Relaxed structures: I4/mmm Mn2Au(110) on Pm-3m HoRh(111)

1 cell of Mn2Au(110) on 1 of HoRh(111), with [1-11] along [10-1]; the film is strained by +2.1% and −2.2% in the plane and +0.1% along its normal. The learned potential PET-MAD placed the film on the substrate, for up to three pairs of terminations. DFT then relaxed up to 6 Å on each side of the interface, with the rest of the substrate held and the rest of the film rigid, and the same atoms of each slab alone.

The interface (5 Au, 6 Ho, 10 Mn and 6 Rh atoms), relaxed in r2SCAN+rVV10:
27
Lattice="4.7719 0 0 -2.3859 4.1326 0 0 0 35.84" pbc="T T F"
Ho -2.386 4.132 6.915
Rh -0.002 2.752 7.976
Ho 2.385 1.374 8.882
Rh 2.386 4.13 9.797
Ho 0.001 2.753 10.862
Rh 2.384 1.376 11.82
Ho 0.005 0.001 12.821
Rh 0.012 2.755 13.782
Ho 2.402 1.38 14.73
Rh 0.021 0.004 15.682
Ho 0.006 2.779 16.83
Rh 2.319 1.458 17.411
Au -1.013 3.662 19.427
Mn 3.785 0.889 19.503
Mn 1.388 2.293 19.657
Mn 0.206 0.232 21.875
Au 2.606 1.609 21.937
Mn 0.193 2.997 21.893
Mn 3.794 0.895 24.261
Mn 1.378 2.289 24.261
Au -0.993 3.659 24.261
Mn 0.185 0.223 26.601
Au 2.586 1.592 26.601
Mn 0.214 2.961 26.601
Mn 3.794 0.895 28.941
Mn 1.378 2.289 28.941
Au -0.993 3.659 28.941

The strained slab of I4/mmm Mn2Au(110) alone (5 Au and 10 Mn atoms), relaxed in r2SCAN+rVV10:
15
Lattice="4.7719 0 0 -2.3859 4.1326 0 0 0 22.4" pbc="T T F"
Mn 3.81 0.907 6.505
Mn 1.417 2.288 6.505
Au -0.965 3.664 6.525
Mn 0.219 0.225 8.849
Mn 0.236 2.97 8.849
Au 2.614 1.598 8.856
Mn 3.821 0.901 11.2
Mn 1.406 2.295 11.2
Au -0.965 3.664 11.2
Mn 0.213 0.229 13.54
Au 2.614 1.598 13.54
Mn 0.242 2.967 13.54
Mn 3.821 0.901 15.88
Mn 1.406 2.295 15.88
Au -0.965 3.664 15.88
